Relaxed surfaces of PbHf2Cs2O6 (P21)

Miller indices refer to the conventional cell with roughly a = 5.8 Å, b = 10.1 Å, c = 7.5 Å, beta = 103.3°. A slab's termination, or an adsorbate's site, needn't be the most stable one. Unless it was free, the lattice is the bulk crystal's, which may come from another functional.

A (201) slab (20 Cs, 20 Hf, 60 O and 10 Pb atoms), relaxed in r2SCAN with the first 22 atoms held:
110
Lattice="10.057 0 0 0 16.7034 0 0 0 27.1679" pbc="T T F"
O 8.365 6.222 13.137
O 1.866 6.12 13.217
O 7.249 14.34 13.196
O 2.985 14.221 13.271
O 0.12 0.585 13.394
Cs 8.402 3.361 13.439
Pb 0.112 7.825 13.354
Cs 0.812 11.926 13.378
O 0.066 14.706 13.502
Hf 8.479 16.007 13.475
Hf 6.8 7.606 13.617
Hf 1.772 15.91 13.55
Cs 3.374 3.452 13.729
Hf 3.451 7.509 13.692
O 5.094 8.811 13.666
O 5.148 6.228 13.774
Cs 5.841 11.591 13.79
Pb 5.141 15.692 13.814
O 8.013 9.296 13.896
O 3.337 0.591 14.031
O 6.894 0.693 13.951
O 2.221 9.177 13.972
Cs 8.347 0.107 8.104
Cs 6.135 8.133 8.124
O 2.07 3.22 8.244
O 8.244 3.2 8.226
Pb 0.056 4.581 8.24
Cs 3.524 0.447 8.284
Cs 1.255 8.839 8.287
O 0.061 13.929 8.344
O 5.162 5.468 8.389
O 3.082 11.478 8.4
O 7.09 11.494 8.441
Pb 5.167 12.807 8.433
Hf 3.493 4.338 9.004
Hf 6.754 4.27 8.979
O 7.956 6.04 9.02
Hf 1.7 12.727 8.994
Hf 8.551 12.727 8.97
O 5.109 2.999 9.12
O 2.318 6.074 9.114
O 0.092 11.426 9.135
O 7.192 14.37 9.104
O 3.01 14.388 9.176
O 0.059 4.769 10.691
Cs 0.829 1.969 10.798
O 5.151 13.041 10.843
O 7.193 4.387 10.936
O 0.095 7.356 10.895
Pb 0.086 14.792 10.919
O 2.97 4.307 10.956
Hf 1.745 6.033 11.045
Hf 8.491 6.084 10.972
Cs 8.307 9.978 10.965
O 1.96 12.834 10.968
O 8.405 12.965 10.952
Cs 3.698 10.263 11.116
Hf 6.807 14.395 11.126
Hf 3.445 14.355 11.167
Pb 5.128 5.981 11.329
O 5.118 15.592 11.321
O 6.878 7.499 11.446
O 8.11 16.091 11.405
Cs 5.694 1.637 11.463
O 2.17 16.018 11.523
O 3.303 7.443 11.567
O 7.199 7.499 15.645
O 8.332 16.073 15.601
Cs 0.665 5.176 15.705
O 1.85 16.017 15.722
Pb 0.1 0.832 15.839
O 3.082 7.425 15.763
O 0.089 7.924 15.847
Hf 1.778 9.122 16.042
Hf 8.474 9.162 16.001
Hf 6.773 0.78 16.122
Cs 8.727 13.254 16.052
Hf 3.463 0.729 16.196
O 2.164 2.426 16.232
O 7.999 2.506 16.212
Pb 5.114 8.725 16.249
O 3.377 10.552 16.216
O 6.988 10.683 16.2
Cs 3.278 13.539 16.203
O 0.123 10.475 16.325
O 5.123 16.161 16.273
Cs 5.858 4.844 16.37
O 5.087 2.045 16.477
O 0.081 3.814 18.048
O 8.038 9.129 17.991
O 5.121 12.09 18.033
O 7.347 0.739 18.054
O 2.928 0.773 18.148
O 2.164 9.147 18.064
Hf 1.725 2.543 18.189
Hf 8.522 2.475 18.164
Hf 3.522 10.789 18.198
Hf 6.728 10.79 18.174
Pb 0.138 10.71 18.735
O 2.061 12.023 18.727
O 0.134 1.345 18.779
O 5.089 9.587 18.824
O 8.11 12.038 18.768
Pb 5.084 2.232 18.927
O 3.215 3.613 18.942
O 7.098 3.593 18.924
Cs 8.553 6.366 18.884
Cs 6.284 14.678 18.881
Cs 1.106 15.384 19.044
Cs 3.319 6.706 19.063

A (11-1) slab (24 Cs, 24 Hf, 72 O and 12 Pb atoms), relaxed in r2SCAN with the first 48 atoms held:
132
Lattice="11.6226 0 0 4.3385 16.0395 0 0 0 29.5501" pbc="T T F"
Pb 7.314 7.089 12.445
Pb 9.483 15.108 12.445
Pb 13.192 7.722 12.648
Pb 15.362 15.741 12.648
Cs 9.889 3.314 12.783
Cs 12.058 11.333 12.783
O 3.067 0.176 13.016
O 5.236 8.196 13.016
O 8.538 0.557 13.088
O 10.707 8.577 13.088
O 12.018 5.645 13.738
O 14.188 13.665 13.738
O 6.172 5.345 13.77
O 8.341 13.364 13.77
Cs 6.095 2.386 13.92
Cs 8.265 10.406 13.92
Hf 4.398 6.496 14.011
Hf 10.263 6.751 14.041
Hf 6.568 14.516 14.011
Hf 12.433 14.771 14.041
O 3.149 4.888 14.551
O 8.322 7.484 14.642
O 5.318 12.908 14.551
O 10.491 15.504 14.642
O 9.228 5.104 14.935
O 2.774 7.454 14.914
O 11.397 13.124 14.935
O 4.943 15.474 14.914
Cs 2.47 1.95 15.201
Cs 4.639 9.97 15.201
Hf 7.303 5.825 15.543
Hf 13.155 5.854 15.478
Hf 9.472 13.845 15.543
Hf 15.324 13.874 15.478
O 5.487 6.833 15.771
O 11.427 7.108 15.786
O 7.656 14.852 15.771
O 13.597 15.128 15.786
Cs 10.533 1.722 16.251
Cs 12.702 9.742 16.251
O 6.84 4.015 16.505
O 12.299 4.151 16.462
O 9.009 12.035 16.505
O 14.469 12.171 16.462
Pb 4.394 4.735 16.902
Pb 6.563 12.754 16.902
Pb 10.272 5.368 17.106
Pb 12.441 13.387 17.106
O 4.774 1.479 7.987
O 6.943 9.499 7.987
Pb 2.541 1.913 8.253
Pb 4.71 9.933 8.253
Cs 13.149 5.86 8.356
Cs 15.319 13.88 8.356
O 11.725 3.056 9.051
O 13.895 11.076 9.051
O 1.143 0.23 9.211
Cs 9.303 4.735 9.171
O 3.313 8.25 9.211
Cs 11.472 12.754 9.171
O 9.149 7.589 9.397
O 11.318 15.609 9.397
Hf 5.26 0.564 9.608
Hf 7.429 8.583 9.608
Hf 11.132 1.416 9.889
Hf 13.301 9.436 9.889
O 6.026 7.191 10.131
O 8.195 15.21 10.131
O 3.378 1.809 10.357
O 9.225 1.952 10.392
O 12.205 7.536 10.368
O 5.548 9.829 10.357
O 11.394 9.972 10.392
O 14.375 15.556 10.368
Cs 5.446 4.231 10.506
Cs 7.615 12.251 10.506
Hf 8.134 0.234 10.999
Hf 10.304 8.254 10.999
Hf 2.295 0.163 11.051
O 6.305 1.38 11.14
Hf 4.464 8.183 11.051
O 8.474 9.399 11.14
O 0.61 1.467 11.544
O 2.779 9.486 11.544
Cs 1.843 4.106 11.801
Cs 4.013 12.126 11.801
O 9.744 6.422 12.037
O 3.614 6.489 11.953
O 11.913 14.442 12.037
O 5.784 14.509 11.953
Cs 6.997 0.832 17.415
Cs 9.166 8.852 17.415
O 2.306 5.896 17.473
O 7.806 6.169 17.532
O 4.475 13.916 17.473
O 9.975 14.189 17.532
O 3.239 2.961 18.13
O 5.408 10.981 18.13
O 9.089 3.135 18.196
O 11.258 11.155 18.196
Hf 1.463 4.24 18.464
Hf 3.632 12.259 18.464
Hf 7.302 4.37 18.562
Hf 9.471 12.39 18.562
Cs 5.297 7.927 18.738
Cs 7.467 15.947 18.738
O 5.377 5.108 19.072
O 7.546 13.128 19.072
O 12.169 2.561 19.33
O 6.209 2.703 19.342
O 14.338 10.581 19.33
O 8.378 10.723 19.342
O 11.493 5.102 19.383
O 13.663 13.122 19.383
Hf 4.347 3.38 19.718
Hf 6.516 11.399 19.718
Hf 10.113 3.563 19.854
Hf 12.282 11.583 19.854
O 2.619 4.566 20.202
O 8.459 4.673 20.201
Cs 13.006 7.632 20.225
O 4.788 12.586 20.202
O 10.628 12.693 20.201
Cs 15.176 15.652 20.225
O 3.663 2.112 21.073
O 5.833 10.132 21.073
O 9.944 2.265 21.23
O 12.113 10.285 21.23
Pb 1.619 2.907 21.402
Pb 3.789 10.927 21.402
Cs 7.349 2.612 22.122
Cs 9.519 10.632 22.122

A (021) slab (24 Cs, 24 Hf, 72 O and 12 Pb atoms), relaxed in r2SCAN with the first 48 atoms held:
132
Lattice="11.6516 0 0 2.8296 17.3873 0 0 0 28.6859" pbc="T T F"
Pb 5.717 11.27 11.913
Pb 11.543 11.27 11.913
Pb 4.436 3.111 12.292
Pb 10.262 3.111 12.292
O 2.153 12.38 12.643
O 7.979 12.38 12.643
Cs 5.224 6.79 12.734
Cs 11.05 6.79 12.734
Cs 3.431 15.421 12.69
Cs 9.257 15.421 12.69
O 0.902 3.859 12.832
O 6.728 3.859 12.832
O 5.453 0.974 12.927
O 11.279 0.974 12.927
O 6.956 9.38 13.158
O 12.782 9.38 13.158
Hf 1.498 1.882 13.455
Hf 7.323 1.882 13.455
Hf 2.83 10.58 13.458
Hf 8.656 10.58 13.458
O 2.627 0.13 13.7
O 8.453 0.13 13.7
O 4.7 11.378 14.14
O 10.526 11.378 14.14
O 3.969 8.923 14.202
O 9.795 8.923 14.202
O 3.197 2.561 14.487
O 9.023 2.561 14.487
Cs 6.405 13.82 14.58
Cs 12.231 13.82 14.58
Hf 4.316 0.815 14.757
Hf 10.142 0.815 14.757
Cs 2.25 5.536 14.87
Cs 8.076 5.536 14.87
Hf 5.838 9.704 14.895
Hf 11.664 9.704 14.895
O 7.527 10.928 15.192
O 13.353 10.928 15.192
O 0.359 1.728 15.265
O 6.184 1.728 15.265
O 7.753 16.298 15.487
O 13.579 16.298 15.487
O 6.502 7.84 15.588
O 12.328 7.84 15.588
Pb 4.219 17.055 16.015
Pb 10.045 17.055 16.015
Pb 2.938 8.896 16.394
Pb 8.764 8.896 16.394
Cs 1.327 5.605 7.28
Pb 3.125 14.375 8.136
O 10.134 6.296 8.334
Cs 10.805 10.122 8.276
Cs 4.83 9.6 8.44
O 3.857 6.61 8.589
Cs 7.191 1.051 8.666
O 5.041 15.151 8.815
O 4.067 12.466 8.945
O 2.674 3.851 9.089
O 9.979 12.637 9.079
O 8.486 3.684 9.157
O 11.248 15.54 9.197
Hf 10.142 4.85 9.578
Hf 4.291 5.025 9.619
O 6.978 11.844 9.612
O 12.779 11.875 9.669
Hf 5.84 13.585 9.744
Hf 11.551 13.769 9.749
Cs 8.006 7.767 9.885
O 11.338 3.099 10.026
Cs 3.687 0.167 10.122
Cs 10.402 0.199 10.144
O 5.49 3.171 10.052
O 13.72 14.271 10.169
O 11.993 5.567 10.39
O 6.144 5.672 10.367
Cs 1.993 7.901 10.41
O 7.554 14.241 10.509
Hf 2.809 12.355 10.649
Hf 8.657 12.481 10.616
Hf 1.47 3.905 10.719
Hf 7.285 3.994 10.743
O 9.007 5.309 11.184
O 3.205 5.251 11.274
O 3.422 10.474 11.411
O 9.266 10.554 11.396
O 4.735 13.334 11.366
O 2.207 2.053 11.541
O 8.064 2.081 11.535
O 10.655 13.424 11.489
O 3.636 0.733 16.801
O 9.469 0.784 16.822
Cs 4.974 3.647 16.821
Cs 9.405 12.457 16.814
Cs 10.76 3.592 16.897
O 3.965 6.704 16.994
O 9.803 6.665 17.001
O 5.205 9.598 16.975
O 11.067 9.596 17.016
Cs 3.827 12.418 17.113
O 11.323 15.106 17.172
O 5.519 14.994 17.373
Hf 11.668 7.688 17.527
Hf 13.037 16.397 17.528
Hf 5.843 7.777 17.572
Hf 7.229 16.326 17.631
O 0.971 5.799 18.168
O 6.814 5.788 18.21
O 8.378 14.654 18.281
O 9.1 17.12 18.314
O 3.171 17.22 18.266
O 14.036 14.717 18.37
O 1.671 8.231 18.631
O 7.552 8.228 18.577
Hf 2.933 6.581 18.655
Hf 8.748 6.565 18.656
Hf 10.222 15.343 18.763
Hf 4.38 15.611 18.906
Cs 2.313 1.999 19.088
Cs 8.073 1.871 19.207
O 6.077 16.694 19.292
O 4.648 7.546 19.373
O 10.473 7.597 19.37
O 11.924 16.525 19.362
O 3.639 4.947 19.558
O 9.494 4.977 19.622
Cs 11.648 10.749 19.717
O 10.924 13.877 19.922
Pb 5.6 5.721 20.208
Pb 11.443 5.775 20.22
Pb 13 14.744 20.393
O 4.341 14.551 20.47
Cs 7.029 14.341 21.01

A (110) slab (12 Cs, 12 Hf, 36 O and 6 Pb atoms), relaxed in r2SCAN with the first 30 atoms held:
66
Lattice="7.2483 0 0 1.2041 11.56 0 0 0 31.5076" pbc="T T F"
Cs 4.454 6.419 12.493
O 6.648 8.646 12.97
O 6.424 3.17 13.149
Pb 7.845 11.021 13.153
O 0.949 1.337 13.4
Pb 0.607 5.109 13.385
O 1.667 7.458 13.518
Cs 3.631 2.86 13.77
Cs 3.999 10.928 14.735
Hf 7.444 8.118 14.848
O 6.3 6.285 14.868
Hf 7.053 2.262 14.982
O 5.581 0.781 15.1
O 1.427 9.754 15.294
O 1.037 3.916 15.505
Cs 3.617 7.385 15.985
O 6.211 9.416 15.999
O 5.821 3.484 16.157
O 0.601 0.922 16.401
Hf 7.56 11.013 16.532
Hf 6.936 5.194 16.601
O 0.825 7.011 16.569
Cs 3.249 3.609 17.452
O 5.444 5.836 17.929
O 5.219 0.359 18.108
Pb 6.641 8.21 18.112
Pb 6.652 2.299 18.344
O 8.197 10.086 18.359
O 7.711 4.647 18.477
Cs 2.427 0.049 18.729
O 0.615 5.717 8.329
Cs 5.409 7.096 8.46
Pb 1.795 7.965 8.462
O 2.954 9.963 8.844
Cs 4.115 2.472 9.588
O 7.655 9.127 9.894
Hf 0.774 5.103 10.134
O 6.726 3.574 10.247
Hf 1.824 10.849 10.168
O 2.22 6.872 10.457
O 1.728 0.908 10.58
O 6.383 0.644 10.843
Cs 5.143 10.324 10.82
O 6.947 6.419 11.188
O 1.88 3.738 11.285
Hf 0.404 2.234 11.505
Hf 0.937 8.027 11.679
O 2.179 9.78 11.805
O 5.016 3.546 19.676
Hf 6.246 5.286 19.792
Cs 2.978 8.144 19.813
Hf 7.057 11.027 20.019
O 7.592 6.922 20.087
O 5.626 9.487 20.256
O 6.999 1.115 20.624
O 4.424 0.724 20.838
O 5.153 6.53 21.092
Hf 5.407 2.431 21.304
O 8.038 9.682 21.263
Hf 6.758 8.152 21.389
O 6.763 4.178 21.545
Cs 2.267 4.978 21.925
Cs 2.183 0.691 22.617
O 4.252 2.966 22.707
Pb 5.707 5.507 23.108
O 7.052 7.257 23.105

A (001) slab (8 Cs, 8 Hf, 24 O and 4 Pb atoms), relaxed in r2SCAN:
44
Lattice="5.8258 0 0 0 10.057 0 0 0 30.487" pbc="T T F"
Cs 0.469 8.058 8.479
Cs 3.808 3.956 8.635
O 2.678 1.977 10.441
O 4.976 9.844 10.443
O 2.63 7.767 10.512
O 5.456 3.158 10.738
O 2.308 4.868 10.738
O 5.501 6.649 10.714
Pb 1.464 9.947 11.346
Hf 4.373 1.493 11.566
Hf 1.541 3.197 11.718
Hf 4.351 8.211 11.69
Hf 1.533 6.542 11.773
Pb 4.457 4.837 12.15
O 0.417 1.601 12.619
O 0.368 8.08 12.728
O 3.684 9.927 12.685
O 3.256 2.739 12.864
O 0.968 4.838 12.947
O 3.196 7.037 12.968
Cs 2.071 9.183 14.943
Cs 4.924 1.61 15.202
Cs 5.229 6.638 15.285
Cs 2.257 4.155 15.544
O 1.132 2.008 17.519
O 3.36 9.866 17.54
O 1.072 7.767 17.623
O 3.96 3.051 17.759
O 0.644 4.898 17.802
O 3.911 6.629 17.868
Pb 5.697 9.866 18.337
Hf 2.795 1.514 18.714
Hf 5.803 3.182 18.797
Hf 2.787 8.226 18.769
Hf 5.78 6.521 18.921
Pb 2.864 4.919 19.141
O 4.697 8.187 19.749
O 2.02 9.897 19.748
O 4.652 1.621 19.773
O 1.698 2.738 19.975
O 5.178 4.815 20.044
O 1.65 7.005 20.046
Cs 0.519 8.984 21.852
Cs 3.858 3.03 22.008
